Relaxed surfaces of Sb2Ni2Te (P63mc)

Miller indices refer to the conventional cell with roughly a = 3.9 Å, c = 15.3 Å. A slab's termination, or an adsorbate's site, needn't be the most stable one. Unless it was free, the lattice is the bulk crystal's, which may come from another functional.

A (0001) slab (4 Ni, 4 Sb and 2 Te atoms), relaxed in RPBE with the first 4 atoms held:
10
Lattice="3.8807 0 0 -1.9404 3.3608 0 0 0 27.4162" pbc="T T F"
Ni 0 0 11.082
Sb 1.94 1.12 12.41
Te 0 2.241 15.006
Ni 0 0 16.297
Te 1.94 1.12 7.102
Ni 0 0 8.395
Sb 0 2.241 9.748
Sb 1.94 1.12 17.749
Ni 0 0 18.986
Sb 0 2.241 20.361

A (0001) slab with C added as an adsorbate (1 C, 12 Ni, 12 Sb and 6 Te atoms), relaxed in RPBE with the first 21 atoms held:
31
Lattice="0 6.7216 0 -5.8211 3.3608 0 0 0 27.4162" pbc="T T F"
Te -1.94 1.12 5.852
Te -3.881 4.481 5.852
Te 0 4.481 5.852
Ni 0 0 7.145
Ni -1.94 3.361 7.145
Ni -3.881 6.722 7.145
Sb -3.881 2.241 8.498
Sb 0 2.241 8.498
Sb -1.94 5.601 8.498
Ni 0 0 9.832
Ni -1.94 3.361 9.832
Ni -3.881 6.722 9.832
Sb -1.94 1.12 11.16
Sb -3.881 4.481 11.16
Sb 0 4.481 11.16
Te -3.881 2.241 13.756
Te 0 2.241 13.756
Te -1.94 5.601 13.756
Ni 0 0 15.047
Ni -1.94 3.361 15.047
Ni -3.881 6.722 15.047
Sb -1.971 1.138 16.439
Sb 0 4.446 16.439
Sb -3.851 4.499 16.439
Ni 0 0 17.581
Ni -1.94 3.36 17.814
Ni -3.88 6.722 17.814
Sb -3.897 2.25 19.223
Sb -5.82 5.584 19.223
Sb -1.925 5.609 19.223
C 0 0 19.473

A (0001) slab with CH3 added as an adsorbate (1 C, 3 H, 12 Ni, 12 Sb and 6 Te atoms), relaxed in RPBE with the first 21 atoms held:
34
Lattice="0 6.7216 0 -5.8211 3.3608 0 0 0 27.4162" pbc="T T F"
Te -1.94 1.12 5.852
Te -3.881 4.481 5.852
Te 0 4.481 5.852
Ni 0 0 7.145
Ni -1.94 3.361 7.145
Ni -3.881 6.722 7.145
Sb -3.881 2.241 8.498
Sb 0 2.241 8.498
Sb -1.94 5.601 8.498
Ni 0 0 9.832
Ni -1.94 3.361 9.832
Ni -3.881 6.722 9.832
Sb -1.94 1.12 11.16
Sb -3.881 4.481 11.16
Sb 0 4.481 11.16
Te -3.881 2.241 13.756
Te 0 2.241 13.756
Te -1.94 5.601 13.756
Ni 0 0 15.047
Ni -1.94 3.361 15.047
Ni -3.881 6.722 15.047
Sb -3.855 4.466 16.431
Sb 0 4.511 16.431
Sb -1.966 7.827 16.431
Ni -1.951 3.367 17.746
Ni -3.871 6.728 17.746
Ni 0 6.71 17.746
Sb 0 2.241 18.967
Sb -3.881 2.241 19.084
Sb -1.94 5.601 19.084
C 0 2.241 21.174
H -0.901 1.72 21.517
H 0 3.281 21.517
H -4.92 5.081 21.517

A (0001) slab with CH3 added as an adsorbate (1 C, 3 H, 12 Ni, 12 Sb and 6 Te atoms), relaxed in RPBE with the first 21 atoms held:
34
Lattice="0 6.7216 0 -5.8211 3.3608 0 0 0 27.4162" pbc="T T F"
Sb -3.881 2.241 5.805
Sb 0 2.241 5.805
Sb -1.94 5.601 5.805
Ni 0 0 7.18
Ni -1.94 3.361 7.18
Ni -3.881 6.722 7.18
Sb -1.94 1.12 8.417
Sb -3.881 4.481 8.417
Sb 0 4.481 8.417
Ni 0 0 9.87
Ni -1.94 3.361 9.87
Ni -3.881 6.722 9.87
Te -3.881 2.241 11.16
Te 0 2.241 11.16
Te -1.94 5.601 11.16
Sb -1.94 1.12 13.756
Sb -3.881 4.481 13.756
Sb 0 4.481 13.756
Ni 0 0 15.084
Ni -1.94 3.361 15.084
Ni -3.881 6.722 15.084
Sb -0.014 2.249 16.362
Sb -1.926 5.61 16.362
Sb -3.881 8.945 16.362
Ni -1.914 3.346 17.783
Ni -0.026 6.706 17.783
Ni -3.881 6.752 17.783
Te -3.881 4.481 18.95
Te -1.94 1.12 19.067
Te 0 4.481 19.068
C -3.881 4.481 21.162
H -3.111 3.775 21.487
H -4.877 4.168 21.487
H -3.654 5.501 21.487
